Relaxed surfaces of Ag3NiF6 (P21/c)

Miller indices refer to the conventional cell with roughly a = 5.5 Å, b = 5.6 Å, c = 10.0 Å, beta = 120.0°. A slab's termination, or an adsorbate's site, needn't be the most stable one. Unless it was free, the lattice is the bulk crystal's, which may come from another functional.

A (111) slab (24 Ag, 48 F and 8 Ni atoms, net moment 8.1 μB), relaxed in r2SCAN:
80
Lattice="7.9837 0 0 -0.2792 11.45 0 0 0 26.0112" pbc="T T F"
F 0.437 2.249 7.324
F 7.13 10.883 7.786
Ag 1.338 0.467 7.942
F 3.344 1.166 7.94
F 0.026 4.961 7.884
F 5.935 3.196 8.279
F 5.768 8.432 8.4
F 1.477 9.816 8.411
Ag 5.615 0.742 8.619
Ag 3.629 9.1 8.591
Ag 3.794 3.201 8.738
Ni 7.542 9.194 8.652
Ni 7.814 3.311 8.784
Ag 6.147 6.076 8.805
Ag 1.832 5.942 8.984
F 0.179 7.524 9.349
F 1.698 3.411 9.358
F 4.038 5.232 9.637
F 7.585 1.707 9.789
F 4.297 10.761 10.155
F 7.316 4.337 10.358
F 3.197 7.624 10.438
F 7.372 9.924 10.432
F 4.296 1.997 10.776
F 2.192 0.323 11.049
Ag 1.628 9.231 11.217
F 5.673 6.69 11.341
Ni 3.806 6.074 11.433
Ag 5.344 9.03 11.4
Ag 7.815 6.099 11.538
Ag 7.966 0.389 11.578
F 1.952 5.458 11.579
Ni 3.966 0.356 11.691
Ag 2.187 3.065 11.739
Ag 6.092 2.999 11.938
F 5.763 0.392 12.315
F 4.359 4.521 12.422
F 3.365 10.172 12.645
F 0.396 7.818 12.747
F 0.226 2.205 12.884
F 3.579 7.014 13.127
F 3.409 1.402 13.264
F 0.161 10.498 13.366
F 7.43 4.699 13.589
F 6.026 8.827 13.696
Ag 5.697 6.22 14.073
Ag 1.618 6.154 14.272
Ni -0.161 8.863 14.32
F 1.853 3.761 14.432
Ag 3.823 8.831 14.433
Ag 3.974 3.12 14.474
Ag 6.445 0.189 14.611
Ni 0 3.145 14.579
F 6.116 2.529 14.67
Ag 1.898 11.438 14.794
F 1.614 8.896 14.962
F 7.493 7.222 15.235
F 0.609 1.595 15.574
F 4.138 10.745 15.579
F 4.473 4.882 15.653
F 7.213 9.909 15.856
F 4.204 7.512 16.222
F 7.751 3.987 16.374
F 3.626 1.696 16.662
F 2.108 5.808 16.653
Ag 1.973 3.277 17.028
Ag 5.642 3.143 17.206
Ni 3.975 5.909 17.228
Ag 0.011 6.018 17.273
Ni 4.247 0.026 17.359
Ag 0.176 0.119 17.42
Ag 6.174 8.477 17.392
F 6.021 0.787 17.611
F 2.049 10.853 17.6
F 5.854 6.023 17.732
F 3.78 4.258 18.127
F 0.462 8.053 18.071
Ag 2.467 8.753 18.069
F 4.38 9.786 18.225
F 3.368 6.97 18.687
